Relaxed structures: amorphous Sn47Zn30Zr23 oxide

A learned potential made each cell by melting and quenching, and DFT then relaxed it at 0 K.

A cell of the glass, with its volume free (O61Sn17Zn11Zr8), relaxed in r2SCAN+rVV10:
97
Lattice="10.5925 0 0 0 10.5925 0 0 0 10.5925" pbc="T T T"
Sn 10.551 1.335 0.12
O 6.934 2.437 0.088
O 6.587 10.293 0.097
O 1.505 10.584 0.246
Sn 8.1 4.065 0.331
Zn 0.536 4.391 0.384
O 3.184 8.605 0.52
O 4.224 3.03 0.637
O 9.147 0.065 0.686
Zn 9.868 7.002 0.705
O 6.307 4.955 0.975
Sn 2.481 6.735 1.022
O 5.697 7.785 1.114
Zr 2.838 1.656 1.182
O 8.365 8.195 1.347
Zr 5.017 9.821 1.263
O 2.189 4.677 1.381
O 9.537 5.176 1.445
Zn 7.59 1.105 1.562
O 0.801 7.646 1.848
Zn 1.57 9.492 1.913
O 0.666 1.86 2.024
Zr 5.689 3.194 1.961
O 5.527 1.198 2.084
O 7.933 3.191 2.248
Zn 9.337 9.485 2.47
O 3.27 10.474 2.472
Sn 6.922 7.671 2.729
O 3.204 2.509 3.084
O 2.97 6.603 3.055
O 6.106 9.547 3.074
O 8.502 0.59 3.322
O 7.568 5.882 3.308
O 0.362 9.955 3.34
Sn 2.789 4.539 3.382
O 4.858 4.456 3.385
Zr 9.094 4.476 3.436
O 0.796 4.935 3.718
Zn 0.863 6.988 3.719
Sn 10.551 1.229 3.981
O 5.509 7.216 4.104
O 8.326 8.564 4.125
Sn 3.638 0.836 4.216
Zn 3.664 7.879 4.601
Sn 7.136 10.346 4.646
O 9.985 3.041 4.651
Sn 6.097 5.414 4.732
O 7.392 3.863 4.818
O 9.734 6.122 4.807
O 5.499 1.25 4.863
O 1.816 1.014 5.002
O 1.691 8.161 4.992
O 2.582 4.454 5.435
O 3.687 9.82 5.47
Sn 8.713 7.544 5.847
O 10.258 0.364 5.923
O 7.799 1.125 5.914
Zr 0.514 4.759 5.908
Sn 6.456 2.626 6.207
O 5.192 4.236 6.16
Zr 1.346 9.699 6.166
O 4.227 7.038 6.284
O 6.949 9.019 6.267
O 7.147 6.369 6.4
O 10.189 8.438 6.799
Zn 4.531 0.115 7.039
O 0.358 3.099 7.129
Zr 3.625 5.268 7.085
O 1.66 5.936 7.235
Zr 9.25 1.498 7.345
O 9.74 5.847 7.321
Sn 5.734 7.819 7.392
O 7.951 3.144 7.543
O 2.615 0.502 7.74
O 5.483 1.619 7.665
Zn 8.021 5.054 7.761
O 1.718 8.689 8.118
Sn 1.773 2.243 8.22
O 3.169 3.667 8.299
O 5.272 6.009 8.329
Sn 0.379 7.15 8.325
O 4.558 9.209 8.324
O 8.193 0.28 8.601
O 0.17 1.011 8.708
O 6.907 7.949 9.087
Zn 6.434 1.236 9.272
Sn 2.855 9.721 9.392
O 7.831 5.533 9.61
O 9.783 8.131 9.66
Sn 8.19 9.319 9.923
Zn 3.376 4.276 10.121
O 1.011 6.195 10.084
O 1.719 2.581 10.231
Sn 5.96 6.396 10.199
O 9.762 3.148 10.253
O 3.931 6.063 10.44
O 3.993 0.462 10.458

A cell of the glass, with its volume free (O63Sn17Zn11Zr9), relaxed in r2SCAN+rVV10:
100
Lattice="10.8486 0 0 0 10.8486 0 0 0 10.8486" pbc="T T T"
O 6.116 0.892 0.249
Sn 2.501 2.681 0.162
O 1.34 4.586 0.169
O 6.339 7.186 0.252
O 1.738 8.64 0.31
O 2.825 0.674 0.45
O 8.963 2.637 0.526
O 4.368 3.299 0.47
O 10.045 7.942 0.455
Zr 8.649 9.394 0.539
Zn 5.033 5.111 0.751
Zn 10.47 1.075 0.916
O 4.057 9.326 1.254
Zn 5.565 2.083 1.595
O 9.861 4.94 1.608
O 9.177 -0.001 1.701
O 6.581 4.47 1.81
O 7.079 9.559 1.765
Zn 0.644 8.117 1.912
Sn 5.706 8.212 1.851
O 2.267 3.044 2.225
O 0.81 0.48 2.329
Sn 8.37 3.413 2.263
O 4.664 6.365 2.364
O 1.755 6.431 2.455
Zr 2.718 10.821 2.511
Zr 0.927 4.602 2.591
O 7.089 2.042 2.864
Zn 9.131 6.426 2.893
Zn 7.682 0.212 2.975
O 4.371 1.19 3.009
O 7.247 7.149 2.981
O 10.022 8.132 3.246
O 1.988 9.037 3.233
O 10.177 2.929 3.338
Sn 3.243 7.507 3.336
Sn 6.262 5.426 3.59
O 4.843 8.71 3.661
O 8.185 4.692 3.898
Zr 3.439 2.741 4.138
Zr 0.087 1.039 4.194
O 2.229 1.111 4.302
O 10.722 5.511 4.283
O 2.023 4.237 4.394
O 9.027 0.566 4.585
O 4.855 4.321 4.616
O 6.741 10.28 4.565
Zn 6.889 8.317 4.667
Zn 4.858 10.742 4.653
O 3.213 6.694 5.122
Sn 10.353 8.582 5.129
Zr 9.669 3.97 5.315
O 6.156 6.558 5.282
O 0.453 10.246 5.51
O 5.611 1.592 5.685
O 0.167 2.394 5.74
Sn 1.498 5.778 5.663
O 8.516 8.448 5.84
Zr 7.547 0.767 5.98
O 3.614 10.09 5.954
O 8.228 2.769 6.181
O 3.226 2.702 6.281
Sn 4.692 5.727 6.319
O 0.591 7.408 6.256
O 8.761 5.194 6.704
Zn 1.958 10.293 6.813
O 0.4 4.58 6.92
Zn 4.712 9.2 7.127
Sn 1.484 2.882 7.212
O 2.876 5.275 7.208
O 6.504 10.08 7.24
O 8.975 0.019 7.432
Sn 4.913 2.384 7.363
O 5.694 4.297 7.508
O 4.549 7.319 7.58
Sn 8.111 8.924 7.792
O 1.216 1.028 7.877
Zr 7.897 3.855 7.923
Zn 9.941 6.21 7.95
O 6.839 1.982 8.231
O 7.215 7.204 8.274
O 9.871 8.155 8.287
O 4.297 1.018 8.646
O 9.696 2.773 8.611
Sn 10.26 0.883 8.67
O 1.981 9.404 8.667
O 2.503 3.394 8.974
O 0.842 6.511 9.077
Sn 2.437 5.413 9.238
Zr 6.149 0.329 9.343
Sn 5.563 7.346 9.312
O 8.965 5.033 9.373
O 4.866 9.309 9.358
Sn 0.421 8.435 9.668
O 7.674 9.745 9.65
O 4.117 6.041 10.068
O 10.353 10.371 10.095
Sn 3.152 9.8 10.304
O 0.563 2.17 10.511
Sn 10.194 3.946 10.489

A cell of the glass, with its volume free (O63Sn18Zn11Zr8), relaxed in r2SCAN+rVV10:
100
Lattice="10.7756 0 0 0 10.7756 0 0 0 10.7756" pbc="T T T"
Sn 4.433 1.33 0.093
O 8.188 7.595 0.249
Sn 0.131 3.407 0.301
O 2.087 4.261 0.296
O 4.33 5.75 0.683
O 8.04 10.423 0.702
O 1.047 1.824 1.137
O 5.411 8.621 1.149
Zr 7.717 1.43 1.317
O 3.234 0.353 1.351
Sn 5.937 4.584 1.386
Zr 0.888 8.221 1.39
O 0.217 10.192 1.401
O 5.717 1.498 1.67
O 9.516 2.604 1.669
O 1.599 6.467 1.942
Zn 8.571 6.707 1.902
Sn 2.896 5.008 2.157
O 9.702 5.108 2.285
O 4.49 3.798 2.525
O 6.781 6.045 2.514
Sn 10.6 0.969 2.614
O 7.083 3.329 2.618
O 10.076 7.754 2.709
Sn 5.594 7.572 2.805
O 2.461 8.911 2.828
O 8.581 0.733 3.123
O 1.54 4.106 3.318
O 3.914 6.438 3.289
Sn 3.262 0.005 3.365
Zn 0.28 5.968 3.363
O 7.254 8.631 3.528
Sn 8.882 3.848 3.562
O 1.475 0.891 3.707
Sn 5.437 2.355 3.696
O 5.339 0.247 3.924
Zn 9.19 8.801 4.007
O 3.542 1.94 4.214
O 10.375 2.438 4.238
O 4.853 8.428 4.439
Sn 2.888 7.811 4.503
O 10.256 10.327 4.553
Zr 1.652 2.7 4.82
O 7.978 2.647 4.895
O 1.236 6.658 4.867
O 8.545 5.354 4.974
Sn 6.35 9.614 5.037
Sn 9.019 1.008 5.212
O 2.809 9.797 5.223
O 5.661 3.483 5.398
O 3.044 4.144 5.605
Zn 0.983 10.34 5.805
O 7.252 0.347 5.928
O 8.416 8.642 5.922
Zn 7.382 3.721 6.294
O 3.342 6.922 6.323
O 0.506 3.946 6.402
O 1.848 1.311 6.516
Sn 1.827 5.52 6.453
Zr 8.045 6.653 6.497
O 6.157 6.876 6.673
Sn 4.351 3.357 6.895
O 0.506 8.791 6.945
O 5.431 9.61 6.879
Zn 3.359 10.711 6.976
O 9.757 0.623 7.07
O 4.622 1.423 7.291
O 8.247 4.822 7.688
Sn 4.625 7.797 7.652
Sn 9.5 9.382 7.655
O 7.309 2.246 7.806
Sn 6.339 0.457 7.854
Zn 10.301 4.609 7.953
O 0.803 6.205 7.982
O 3.09 9.121 8.069
Zn 1.597 2.197 8.196
O 2.755 3.847 8.191
O 8.962 7.454 8.19
O 5.339 4.481 8.263
O 7.919 10.159 8.702
Zn 9.117 1.395 8.826
Zr 1.399 8.106 8.769
O 3.31 6.708 9.105
Zr 7.177 3.86 9.206
O 0.192 9.919 9.215
O 5.607 8.107 9.328
O 0.128 2.023 9.477
O 2.838 1.246 9.613
Sn 3.641 4.792 9.743
O 5.687 0.211 9.788
O 9.85 4.607 9.859
Zn 9.408 6.566 9.911
O 7.987 2.28 10.249
O 0.301 7.408 10.409
O 5 3.291 10.514
Zr 7 9.058 10.511
Zr 1.361 0.208 10.566
Zn 4.026 8.049 10.627
O 2.269 9.004 10.659
O 7.199 5.029 10.752

A cell of the glass, with its volume free (O63Sn17Zn11Zr9), relaxed in r2SCAN+rVV10:
100
Lattice="10.7282 0 0 0 10.7282 0 0 0 10.7282" pbc="T T T"
O 5.593 3.315 0.012
O 6.401 6.494 0.163
Sn 1.325 8.63 0.164
O 5.822 0.496 0.398
Sn 7.209 2.233 0.534
O 10.539 9.977 0.521
O 9.324 2.186 0.733
O 3.289 2.046 0.862
O 5.104 8.516 1.074
Zr 4.03 3.878 1.204
O 2.213 4.756 1.251
O 2.396 10.107 1.298
O 0.074 7.483 1.39
O 7.804 10.149 1.508
O 2.526 7.429 1.584
Sn 9.252 8.775 1.746
O 0.868 1.66 1.776
O 10.428 4.551 1.767
Sn 6.183 6.988 2.084
Zn 6.136 0.164 2.363
Sn 3.576 8.916 2.434
O 6.799 2.105 2.479
Zr 1.25 6.027 2.521
Sn 10.073 2.728 2.603
Zr 2.626 1.258 2.748
O 5.571 5.119 2.773
O 8.005 7.291 2.826
O 3.629 3.031 3.137
O 4.263 10.701 3.138
O 5.032 7.885 3.515
O 8.575 3.691 3.642
O 9.815 9.035 3.731
O 9.365 1.199 3.784
O 2.877 5.835 3.916
O 10.648 6.226 4.043
Zn 7.126 4.894 4.055
O 0.575 3.18 4.198
O 2.522 8.616 4.173
O 6.764 0.105 4.257
O 1.448 0.507 4.299
Sn 4.233 4.415 4.421
Zr 7.512 2.045 4.505
Sn 9.145 7.337 4.759
Zn 8.427 10.066 4.796
Zn 0.926 9.354 4.945
O 5.97 3.368 5.005
Zn 10.087 4.552 4.979
Sn 3.837 7.484 5.154
Zn 5.141 10.394 5.218
Sn 0.072 1.548 5.329
O 8.244 5.657 5.428
O 5.022 5.902 5.666
O 7.707 8.399 5.679
O 4.01 1.021 5.966
O 9.196 2.688 6.073
O 9.612 0.093 6.17
O 3.551 3.728 6.174
O 10.43 8.107 6.234
O 5.017 8.748 6.265
O 6.943 1.34 6.558
O 2.67 6.931 6.688
O 10.657 5.154 6.815
O 1.404 9.97 6.862
O 1.267 2.097 6.974
Zr 5.266 2.534 7.025
Zn 8.545 4.92 7.268
Zn 0.84 6.893 7.332
Sn 3.787 5.4 7.365
Zr 6.705 8.045 7.417
Sn 2.686 0.611 7.466
Sn 10.202 9.655 7.717
Sn 8.465 1.885 7.853
O 7.09 3.561 7.891
Sn 0.72 3.738 8.009
O 8.151 9.362 8.234
O 7.804 6.416 8.336
O 5.21 6.581 8.31
O 4.318 1.327 8.433
O 4.769 3.999 8.37
O 2.165 4.998 8.449
O 9.511 3.518 8.591
O 10.093 0.724 8.751
O 0.191 8.24 8.98
O 5.76 8.936 9.163
O 2.12 0.255 9.45
O 7.575 1.185 9.521
Zr 6.28 4.887 9.476
Zn 9.301 7.072 9.531
O 2.688 7.718 9.71
O 10.693 5.712 9.801
O 0.853 3.006 9.937
Sn 4.647 7.466 10.099
Zn 2.066 5.696 10.246
Zr 7.246 9.9 10.169
Zn 4.135 0.947 10.284
Zr 0.606 1.037 10.525
O 4.183 5.477 10.506
Sn 9.878 4.102 10.612
O 7.881 4.184 10.675
O 8.398 8.259 10.71

A cell of the glass, with its volume free (O61Sn17Zn11Zr8), relaxed in r2SCAN+rVV10:
97
Lattice="10.5448 0 0 0 10.5448 0 0 0 10.5448" pbc="T T T"
Zn 1.819 4.876 0.011
Sn 4.042 2.607 0.132
Zr 6.633 4.376 0.108
Zr 9.361 6.199 0.216
O 3.113 7.997 0.249
Zr 6.677 8.213 0.391
O 7.617 10.235 0.439
O 0.389 8.899 0.476
Sn 1.563 0.125 0.909
O 10.344 0.934 1
O 5.854 2.238 0.972
O 3.568 4.454 0.964
O 0.648 6.198 1.106
Sn 9.657 2.829 1.203
O 5.355 9.85 1.334
O 2.821 1.635 1.464
O 8.654 4.561 1.544
O 8.052 7.01 1.516
Sn 6.661 0.694 2.083
O 6.142 4.741 2.139
O 5.497 7.332 2.084
Sn 3.966 8.643 2.076
O 0.786 3.515 2.194
Zr 1.021 7.77 2.278
O 2.244 9.587 2.402
O 8.415 1.777 2.466
Sn 4.358 5.513 2.655
O 2.921 6.986 2.881
O 10.151 9.042 3.072
Sn 2.192 2.531 3.247
Zr 7.773 5.26 3.319
O 7.583 9.853 3.357
Zn 0.474 4.894 3.524
Sn 9.381 0.313 3.569
O 0.72 1.096 3.691
O 3.525 3.994 3.66
Zn 6.463 8.233 3.713
O 5.848 1.389 3.779
O 0.143 6.702 3.751
O 4.684 9.077 4.03
O 9.286 4.251 4.242
O 7.814 7.023 4.308
O 3.118 1.2 4.479
O 4.922 6.342 4.64
O 6.726 4.283 4.811
O 1.286 3.575 4.879
Zr 9.546 7.991 4.881
Sn 4.808 0.321 5.097
O 8.71 1.459 5.124
Zn 6.961 2.416 5.184
O 2.167 9.024 5.262
Sn 1.552 0.298 5.464
Zn 2.942 4.513 5.48
O 10.117 9.926 5.459
Sn 9.982 3.165 5.768
Zr 3.606 7.743 5.764
O 2.361 6.228 6.004
Sn 5.926 5.449 6.242
O 5.643 1.606 6.424
O 10.27 7.027 6.434
O 0.439 1.534 6.575
O 4.425 4.096 6.65
O 8.078 8.794 6.576
O 4.814 9.472 6.555
Zr 9.119 0.385 7.131
O 2.943 0.927 7.104
O 8.427 2.704 7.101
O 7.651 5.886 7.055
O 4.892 6.842 7.274
O 0.043 4.235 7.389
Zn 1.18 5.836 7.495
Zn 6.425 9.218 7.621
Sn 4.338 2.429 7.741
Sn 8.831 7.325 7.8
O 2.825 8.333 8.014
O 7.487 0.219 8.231
O 10.142 9.408 8.338
Zn 1.411 1.546 8.438
Zn 3.85 10.048 8.439
Sn 9.296 3.416 8.753
O 10.012 1.422 8.867
O 2.528 5.835 9.035
O 10.534 6.792 9.014
O 2.745 2.845 9.114
Sn 4.143 7.003 9.197
Sn 1.211 8.471 9.203
O 4.764 1.073 9.278
O 5.398 3.571 9.277
O 5.439 8.683 9.271
O 8.224 5.066 9.475
O 8.219 7.791 9.649
O 2.048 10.445 9.555
Zn 6.736 1.162 9.713
Zn 9.344 10.337 10.069
O 5.756 6.237 10.228
O 8.08 2.649 10.267
O 0.02 3.961 10.259

A cell of the glass, with its volume free (O63Sn17Zn11Zr9), relaxed in r2SCAN+rVV10:
100
Lattice="10.8484 0 0 0 10.8484 0 0 0 10.8484" pbc="T T T"
O 6.817 3.546 0.001
O 10.535 0.431 0.079
Zr 8.373 4.593 0.605
O 10.322 8.775 0.946
O 7.224 10.731 0.928
O 1.883 6.313 1.173
Sn 10.562 1.942 1.392
O 0.875 3.657 1.373
O 2.002 9.083 1.359
Zr 6.215 8.78 1.516
Zn 5.901 1.317 1.631
O 5.029 7.269 1.686
Zn 8.956 9.975 1.69
O 4.502 4.591 1.764
Zn 2.939 3.254 1.919
Sn 2.988 10.781 1.906
O 3.983 1.661 1.98
O 9.413 3.545 2.225
O 7.384 5.32 2.201
Sn 0.557 7.619 2.168
O 1.296 1.099 2.348
O 9.261 0.844 2.512
Sn 3.487 6.416 2.48
O 7.887 8.505 2.502
O 4.996 10.106 2.536
O 10.073 6.178 2.697
O 6.633 2.657 2.852
Zn 8.211 6.797 3.354
Zr 0.053 4.442 3.464
Sn 8.462 2.354 3.554
O 1.976 3.647 3.591
Zr 6.011 4.592 3.576
O 1.717 6.325 3.761
O 3.63 8.136 3.861
O 0.418 8.703 3.908
O 2.834 10.767 3.957
O 4.126 5.328 4.098
O 10.599 2.394 4.236
Sn 1.679 1.601 4.303
O 6.573 6.297 4.546
Sn 4.6 9.878 4.576
O 8.637 4.154 4.682
Sn 2.008 8.068 5.007
O 8.018 1.588 5.299
Zr 2.644 4.721 5.318
O 8.853 7.34 5.281
O 5.921 3.609 5.446
Zn 9.883 8.952 5.434
O 5.257 0.699 5.501
O 2.95 2.556 5.534
O 6.336 9.112 5.458
O 0.49 4.675 5.569
O 0.891 0.606 5.868
Zn 9.555 5.683 5.933
Zn 9.895 1.147 5.958
O 3.312 9.407 6.176
Sn 6.993 7.211 6.277
O 8.922 10.314 6.327
Sn 6.997 0.066 6.438
Sn 7.708 3.393 6.447
O 2.413 6.638 6.407
O 0.747 8.729 6.561
Zr 4.638 2.492 6.778
O 3.795 4.388 6.897
O 7.891 5.281 7.125
O 9.529 2.678 7.325
Sn 1.883 10.46 7.283
O 6.636 1.947 7.407
Zn 0.203 4.002 7.424
O 5.305 7.225 7.457
O 10.544 6.024 7.681
Zn 4.444 8.933 7.814
O 3.273 0.992 7.856
Sn 1.326 7.323 8.01
O 7.915 7.817 8.048
O 5.88 10.228 8.008
Zn 4.028 5.811 8.086
O 0.537 0.093 8.663
O 2.499 8.952 8.68
O 4.702 3.03 8.853
O 8.364 0.446 8.978
O 0.803 3.185 9.047
Zr 9.959 1.569 9.136
O 2.187 5.883 9.08
Sn 9.28 6.776 9.102
Zn 6.333 7.176 9.341
O 10.83 8.104 9.33
Sn 3.524 1.623 9.741
O 4.907 5.936 9.783
Sn 6.692 10.701 9.79
O 6.135 8.829 10.332
Zr 1.225 4.668 10.409
O 10.208 5.429 10.425
O 7.823 6.302 10.362
Zr 0.859 9.697 10.444
O 5.2 0.919 10.552
Sn 5.001 4.204 10.603
O 2.479 0.255 10.739
O 9.432 2.752 10.682
O 3.06 3.386 10.724
